Relaxed structures: InAs0.9375Sb0.0625/AlAs0.125Sb0.875 on AlAs0.125Sb0.875(001)

Each layer is strained to the substrate's lattice, and an alloy is one quasirandom cell.

Bulk InAs0.9375Sb0.0625, strained in its (001) plane (InAs0.9375Sb0.0625), relaxed in r2SCAN+rVV10:
{"group": "P-4m2", "cell": {"a": 8.63, "c": 12.257}, "sites": [["As", "1a", 0, 0, 0], ["As", "1b", 0.5, 0.5, 0], ["As", "1c", 0.5, 0.5, 0.5], ["As", "2g", 0, 0.5, 0.0001], ["As", "2g", 0, 0.5, 0.4999], ["As", "8l", 0.2517, 0.2523, 0.2477], ["In", "4j", 0, 0.25, 0.1247], ["In", "4j", 0, 0.2602, 0.6317], ["In", "4k", 0.2504, 0.5, 0.3751], ["In", "4k", 0.2515, 0.5, 0.877], ["Sb", "1d", 0, 0, 0.5]]}

A superlattice of the two layers (24 Al, 27 As, 24 In and 21 Sb atoms), relaxed in r2SCAN:
96
Lattice="8.6295 0 0 0 8.6295 0 0 0 36.6769" pbc="T T T"
In 4.312 0.077 0.719
In 4.285 4.229 0.672
In 8.628 0.01 0.824
In 0.031 4.303 0.771
As 6.444 4.299 2.229
As 2.185 0.015 2.296
As 6.44 0.016 2.291
As 2.187 4.296 2.286
In 2.174 2.157 3.83
In 6.455 2.173 3.807
In 2.184 6.469 3.804
In 6.444 6.457 3.785
As 8.624 2.161 5.305
As 8.624 6.467 5.305
As 4.32 2.161 5.367
As 4.319 6.467 5.361
In 8.627 0.013 6.831
In -0.001 4.3 6.838
In 4.315 4.316 6.896
In 4.317 8.628 6.89
As 2.134 0.019 8.393
As 6.496 0.02 8.392
As 2.133 4.295 8.394
As 6.495 4.294 8.393
In 2.068 6.47 9.885
In 6.563 6.471 9.877
In 2.152 2.16 9.969
In 6.477 2.158 9.963
As 4.319 2.164 11.51
As 8.625 2.162 11.506
Sb 4.32 6.467 11.507
As 8.625 6.467 11.506
In 8.628 0.003 13.031
In 4.317 0.087 13.127
In 4.332 4.229 13.149
In 8.615 4.311 13.053
As 2.13 0.014 14.598
As 6.5 0.015 14.61
As 2.131 4.301 14.605
As 6.502 4.301 14.668
In 2.13 2.156 16.132
In 2.143 6.474 16.114
In 6.502 2.127 16.184
In 6.487 6.503 16.164
As 0.028 2.136 17.729
As 4.291 2.136 17.667
As 0.026 6.495 17.729
As 4.29 6.497 17.668
Al 4.303 4.316 18.915
Al 4.217 0.003 19.007
Al 0.014 4.301 18.983
Al 0.106 0.018 19.069
As 2.189 0.025 20.485
Sb 6.45 0.019 20.48
Sb 2.186 4.302 20.501
Sb 6.445 4.292 20.482
Al 2.175 6.587 21.897
Al 2.26 2.058 21.982
Al 6.462 6.474 21.984
Al 6.357 2.149 22.069
Sb 0.014 2.141 23.472
As 4.289 2.136 23.486
Sb 0.025 6.489 23.478
Sb 4.295 6.486 23.501
Al 4.297 4.203 24.932
Al 8.628 0.005 25.038
Al 4.313 0.105 24.954
Al 0.015 4.309 25.013
Sb 2.177 0.016 26.547
Sb 6.45 0.018 26.548
Sb 2.177 4.296 26.545
Sb 6.452 4.298 26.545
Al 6.474 2.143 28.132
Al 2.158 2.157 28.11
Al 2.173 6.471 28.085
Al 6.456 6.488 28.107
Sb 0.017 2.138 29.672
Sb 4.3 2.138 29.671
Sb 0.016 6.493 29.669
Sb 4.299 6.495 29.669
Al 0.005 4.302 31.202
Al 4.311 4.316 31.179
Al 0.109 0.017 31.284
Al 4.213 0.002 31.265
As 2.177 0.028 32.727
Sb 6.461 0.02 32.725
Sb 2.172 4.3 32.743
Sb 6.457 4.289 32.74
Al 2.158 6.59 34.14
Al 2.257 2.055 34.237
Al 6.478 6.478 34.239
Al 6.355 2.144 34.332
Sb 0.016 2.131 35.711
As 4.283 2.128 35.707
Sb 0.03 6.497 35.728
Sb 4.29 6.492 35.709
